Relaxed crystal structures

InTiIrO5 (P3m1), relaxed in r2SCAN+U:
{"group": "P3m1", "cell": {"a": 3.307, "c": 9.95}, "sites": [["In", "1a", 0, 0, 0], ["Ti", "1b", "1/3", "2/3", 0.3249], ["Ir", "1c", "2/3", "1/3", 0.615], ["O", "1a", 0, 0, 0.3347], ["O", "1a", 0, 0, 0.6949], ["O", "1b", "1/3", "2/3", 0.1407], ["O", "1b", "1/3", "2/3", 0.5291], ["O", "1c", "2/3", "1/3", 0.9251]]}

InTiIrO5 (Cc), relaxed in r2SCAN+U:
{"group": "Cc", "cell": {"a": 9.776, "b": 5.434, "c": 7.413, "beta": 109.21}, "sites": [["In", "4a", 0, 0.0032, 0], ["Ti", "4a", 0.1333, 0.513, 0.2183], ["Ir", "4a", 0.8854, 0.5008, 0.2882], ["O", "4a", 0.0033, 0.2053, 0.2518], ["O", "4a", 0.085, 0.6424, 0.4441], ["O", "4a", 0.9125, 0.6524, 0.0475], ["O", "4a", 0.196, 0.1803, 0.6656], ["O", "4a", 0.7966, 0.1682, 0.8235]]}

InTiIrO5 (Cc), relaxed in r2SCAN+U:
{"group": "Cc", "cell": {"a": 10.731, "b": 5.174, "c": 7.151, "beta": 111.98}, "sites": [["Ir", "4a", 0, 0.0011, 0], ["Ti", "4a", 0.1329, 0.4912, 0.2305], ["In", "4a", 0.8565, 0.5033, 0.2605], ["O", "4a", 0.0031, 0.2007, 0.2509], ["O", "4a", 0.0912, 0.6565, 0.457], ["O", "4a", 0.9275, 0.6583, 0.0524], ["O", "4a", 0.1739, 0.1811, 0.6507], ["O", "4a", 0.8047, 0.1328, 0.8517]]}

GaTiIrO5 (Cc), relaxed in r2SCAN+U:
{"group": "Cc", "cell": {"a": 10.097, "b": 5.085, "c": 7.016, "beta": 110.83}, "sites": [["Ir", "4a", 0, -0.001, 0], ["Ti", "4a", 0.134, 0.4942, 0.2129], ["Ga", "4a", 0.8637, 0.5, 0.2672], ["O", "4a", -0.0024, 0.2081, 0.251], ["O", "4a", 0.0867, 0.6563, 0.4409], ["O", "4a", 0.9163, 0.6439, 0.0453], ["O", "4a", 0.1902, 0.1738, 0.652], ["O", "4a", 0.8081, 0.1616, 0.8361]]}

GaTiIrO5 (Cc), relaxed in r2SCAN+U:
{"group": "Cc", "cell": {"a": 9.655, "b": 5.162, "c": 7.198, "beta": 109.89}, "sites": [["Ga", "4a", 0, 0.0009, 0], ["Ti", "4a", 0.1343, 0.512, 0.2229], ["Ir", "4a", 0.8847, 0.5007, 0.2818], ["O", "4a", 0.0026, 0.1815, 0.2482], ["O", "4a", 0.0827, 0.6605, 0.4483], ["O", "4a", 0.9078, 0.6784, 0.0383], ["O", "4a", 0.1866, 0.1673, 0.6469], ["O", "4a", 0.8075, 0.1552, 0.8408]]}

InTiIrO5 (P-1), relaxed in r2SCAN+U:
{"group": "P-1", "cell": {"a": 7.807, "b": 5.33, "c": 5.761, "alpha": 64.6, "beta": 62.72, "gamma": 70.8}, "sites": [["In", "2i", 0.8834, 0.8433, 0.4406], ["Ti", "2i", 0.2195, 0.4258, 0.9286], ["Ir", "2i", 0.3919, 0.8009, 0.0082], ["O", "2i", 0.9506, 0.5394, 0.245], ["O", "2i", 0.1442, 1.0231, 0.2265], ["O", "2i", 0.338, 0.389, 0.205], ["O", "2i", 0.5457, 0.8027, 0.2159], ["O", "2i", 0.7403, 0.205, 0.223]]}

InTiIrO5 (P212121), relaxed in r2SCAN+U:
{"group": "P2_12_12_1", "cell": {"a": 5.159, "b": 5.395, "c": 12.393}, "sites": [["In", "4a", 0.7285, 0.2009, 0.2537], ["Ti", "4a", 0.2651, 0.1375, 0.0801], ["Ir", "4a", 0.2483, 0.1378, 0.4094], ["O", "4a", 0.8813, 0.5817, 0.2479], ["O", "4a", 0.446, 0.4283, 0.1415], ["O", "4a", 0.4474, 0.4362, 0.3573], ["O", "4a", 0.9384, 0.3156, 0.0541], ["O", "4a", 0.9133, 0.3248, 0.4409]]}

InTiIrO5 (Pna21), relaxed in r2SCAN+U:
{"group": "Pna2_1", "cell": {"a": 5.397, "b": 5.15, "c": 12.44}, "sites": [["In", "4a", 0.2047, 0.9775, 0.258], ["Ti", "4a", 0.1519, 0.5042, 0.0936], ["Ir", "4a", 0.1401, 0.5049, 0.4232], ["O", "4a", 0.5854, 0.1315, 0.2681], ["O", "4a", 0.432, 0.7006, 0.1513], ["O", "4a", 0.4342, 0.6999, 0.3644], ["O", "4a", 0.3258, 0.1759, 0.0746], ["O", "4a", 0.3121, 0.169, 0.4632]]}

InTiIrO5 (Pmc21), relaxed in r2SCAN+U:
{"group": "Pmc2_1", "cell": {"a": 12.336, "b": 5.154, "c": 5.422}, "sites": [["In", "2a", 0, 0.7278, 0.205], ["In", "2b", 0.5, 0.7771, 0.7896], ["Ti", "4c", 0.1643, 0.2506, 0.1511], ["Ir", "4c", 0.3384, 0.247, 0.856], ["O", "2a", 0, 0.8761, 0.5943], ["O", "2b", 0.5, 0.6096, 0.4169], ["O", "4c", 0.108, 0.4501, 0.4313], ["O", "4c", 0.1891, 0.9225, 0.324], ["O", "4c", 0.2981, 0.5825, 0.685], ["O", "4c", 0.3946, 0.0517, 0.5606]]}

InTiIrO5 (P-1), relaxed in r2SCAN+U:
{"group": "P-1", "cell": {"a": 5.941, "b": 5.223, "c": 7.154, "alpha": 91.29, "beta": 109.54, "gamma": 62.98}, "sites": [["Ir", "1a", 0, 0, 0], ["Ir", "1b", 0, 0, 0.5], ["Ti", "2i", 0.2697, 0.362, 0.2292], ["In", "2i", 0.7181, 0.6395, 0.2653], ["O", "2i", 0.0146, 0.1931, 0.2558], ["O", "2i", 0.1599, 0.5802, 0.4375], ["O", "2i", 0.8301, 0.7463, 0.0361], ["O", "2i", 0.3858, 0.9353, 0.6507], ["O", "2i", 0.6472, 0.3677, 0.8566]]}

InRhTiO5 (P-1), relaxed in r2SCAN+U:
{"group": "P-1", "cell": {"a": 5.931, "b": 5.185, "c": 7.142, "alpha": 91.21, "beta": 109.48, "gamma": 62.98}, "sites": [["Rh", "1a", 0, 0, 0], ["Rh", "1b", 0, 0, 0.5], ["Ti", "2i", 0.2701, 0.3635, 0.2283], ["In", "2i", 0.7199, 0.6379, 0.266], ["O", "2i", 0.0162, 0.1899, 0.2556], ["O", "2i", 0.1579, 0.5811, 0.4359], ["O", "2i", 0.8285, 0.7493, 0.0349], ["O", "2i", 0.3852, 0.9346, 0.6512], ["O", "2i", 0.6471, 0.365, 0.8573]]}

InRhTiO5 (Pna21), relaxed in r2SCAN+U:
{"group": "Pna2_1", "cell": {"a": 5.395, "b": 5.099, "c": 12.467}, "sites": [["In", "4a", 0.2211, 0.9767, 0.258], ["Ti", "4a", 0.1758, 0.5009, 0.0919], ["Rh", "4a", 0.1513, 0.5049, 0.4181], ["O", "4a", 0.6013, 0.1305, 0.2614], ["O", "4a", 0.4462, 0.6966, 0.1483], ["O", "4a", 0.4465, 0.7003, 0.3607], ["O", "4a", 0.3438, 0.1741, 0.0694], ["O", "4a", 0.3223, 0.1629, 0.4602]]}

InTiIrO5 (P-1), relaxed in r2SCAN+U:
{"group": "P-1", "cell": {"a": 5.587, "b": 5.418, "c": 7.34, "alpha": 90.03, "beta": 106.1, "gamma": 61.75}, "sites": [["In", "1a", 0, 0, 0], ["In", "1b", 0, 0, 0.5], ["Ti", "2i", 0.2802, 0.3638, 0.2101], ["Ir", "2i", 0.7739, 0.6147, 0.2903], ["O", "2i", 0.012, 0.2034, 0.2555], ["O", "2i", 0.1715, 0.5619, 0.4399], ["O", "2i", 0.8171, 0.7384, 0.0431], ["O", "2i", 0.3993, 0.967, 0.671], ["O", "2i", 0.6076, 0.3758, 0.8368]]}

InTiIrO5 (Pnma), relaxed in r2SCAN+U:
{"group": "Pnma", "cell": {"a": 7.112, "b": 3.399, "c": 14.846}, "sites": [["In", "4c", 0.0995, 0.25, 0.0887], ["Ti", "4c", 0.1167, 0.25, 0.4166], ["Ir", "4c", 0.1621, 0.25, 0.7444], ["O", "4c", 0.2881, 0.25, 0.3212], ["O", "4c", 0.3431, 0.25, 0.4981], ["O", "4c", 0.3833, 0.25, 0.1629], ["O", "4c", 0.4165, 0.25, 0.6823], ["O", "4c", 0.4426, 0.25, 0.9498]]}

InGaTiO5 (P-1), relaxed in r2SCAN+U:
{"group": "P-1", "cell": {"a": 5.889, "b": 5.1, "c": 7.088, "alpha": 91.17, "beta": 108.92, "gamma": 63.03}, "sites": [["Ga", "1a", 0, 0, 0], ["Ga", "1b", 0, 0, 0.5], ["Ti", "2i", 0.2706, 0.3619, 0.2296], ["In", "2i", 0.7183, 0.634, 0.2628], ["O", "2i", 0.0166, 0.1804, 0.2564], ["O", "2i", 0.153, 0.5909, 0.4351], ["O", "2i", 0.8255, 0.7605, 0.0324], ["O", "2i", 0.3837, 0.9341, 0.6507], ["O", "2i", 0.6549, 0.356, 0.8613]]}

InGaTiO5 (Pnma), relaxed in r2SCAN+U:
{"group": "Pnma", "cell": {"a": 6.94, "b": 3.445, "c": 14.663}, "sites": [["In", "4c", 0.1016, 0.25, 0.0977], ["Ti", "4c", 0.129, 0.25, 0.4244], ["Ga", "4c", 0.1349, 0.25, 0.739], ["O", "4c", 0.3132, 0.25, 0.3325], ["O", "4c", 0.3473, 0.25, 0.5144], ["O", "4c", 0.4014, 0.25, 0.1609], ["O", "4c", 0.3951, 0.25, 0.7016], ["O", "4c", 0.4258, 0.25, 0.9538]]}
